Relaxed surfaces of Li2TaBiO6 (Pc)

Miller indices refer to the conventional cell with roughly a = 7.6 Å, b = 5.2 Å, c = 5.5 Å, beta = 95.1°. A slab's termination, or an adsorbate's site, needn't be the most stable one. Unless it was free, the lattice is the bulk crystal's, which may come from another functional.

A (010) slab (4 Bi, 8 Li, 24 O and 4 Ta atoms), relaxed in r2SCAN+rVV10:
40
Lattice="5.5376 0 0 -0.6837 7.5828 0 0 0 24.7605" pbc="T T F"
O 0.678 3.195 7.369
O 4.618 0.09 7.681
O 1.732 5.892 7.766
Li -0.349 6.061 8.124
Li 0.211 1.546 8.326
Bi 2.178 3.879 8.404
Ta 2.388 7.518 8.596
O 2.549 1.777 8.854
O 3.988 4.512 9.183
O 0.345 7.277 9.503
O 1.293 4.452 10.188
O 5.18 1.877 10.306
O 3.074 7.165 10.283
Li 3.032 1.55 11.045
Bi 5.085 3.812 11.021
Ta 0.129 0.052 11.073
Li 2.611 5.511 11.184
O 4.812 5.788 11.745
O 3.223 3.373 11.853
O 1.603 0.636 12.102
O 4.372 0.636 12.659
O 0.455 3.373 12.907
O 2.043 5.788 13.015
Li -0.158 5.511 13.576
Ta 2.897 0.052 13.688
Li 0.263 1.55 13.716
Bi 2.316 3.812 13.74
O 2.411 1.877 14.454
O 0.305 7.165 14.478
O 4.062 4.452 14.573
O 3.114 7.277 15.258
O 1.219 4.512 15.578
O 5.318 1.777 15.907
Ta -0.381 7.518 16.164
Li 2.98 1.546 16.434
Bi 4.947 3.879 16.356
Li 2.42 6.061 16.637
O 4.501 5.892 16.994
O 1.849 0.09 17.08
O 3.447 3.195 17.392

A (010) slab (6 Bi, 12 Li, 36 O and 6 Ta atoms), relaxed in r2SCAN+rVV10 with the first 26 atoms held:
60
Lattice="5.5376 0 0 -0.6837 7.5828 0 0 0 29.9524" pbc="T T F"
O 3.261 3.342 11.848
O 4.796 5.787 11.792
O 1.54 0.566 12.119
O 4.309 0.566 12.642
O 0.493 3.342 12.912
O 2.027 5.787 12.969
Ta 2.813 0.012 13.692
Li 0.252 1.518 13.683
Bi 2.409 3.795 13.682
Li -0.079 5.531 13.663
O 2.424 1.858 14.402
O 4.061 4.56 14.647
O 0.287 7.221 14.638
O 1.292 4.56 15.306
O 3.056 7.221 15.314
O 5.193 1.858 15.551
Ta 0.045 0.012 16.26
Li 3.021 1.518 16.269
Bi 5.178 3.795 16.271
Li 2.69 5.531 16.289
O 3.261 3.342 17.04
O 4.796 5.787 16.984
O 1.54 0.566 17.31
O 4.309 0.566 17.834
O 0.493 3.342 18.104
O 2.027 5.787 18.16
O 0.69 3.189 7.379
O 4.594 0.1 7.672
O 1.724 5.878 7.756
Li -0.357 6.031 8.126
Li 0.199 1.549 8.342
Bi 2.199 3.869 8.406
Ta 2.363 7.511 8.578
O 2.531 1.767 8.873
O 4.005 4.504 9.194
O 0.318 7.257 9.495
O 1.325 4.454 10.19
O 5.176 1.874 10.324
O 3.051 7.145 10.261
Ta 0.079 0.027 11.058
Li 3.021 1.512 11.057
Bi 5.136 3.812 11.054
Li 2.634 5.515 11.166
Li -0.134 5.515 18.786
Ta 2.848 0.027 18.895
Li 0.252 1.512 18.895
Bi 2.367 3.812 18.899
O 2.407 1.874 19.628
O 0.282 7.145 19.691
O 4.094 4.454 19.762
O 3.087 7.257 20.457
O 1.236 4.504 20.758
O 5.3 1.767 21.079
Ta -0.406 7.511 21.374
Bi 4.968 3.869 21.547
Li 2.968 1.549 21.61
Li 2.412 6.031 21.826
O 4.493 5.878 22.197
O 1.826 0.1 22.281
O 3.458 3.189 22.574
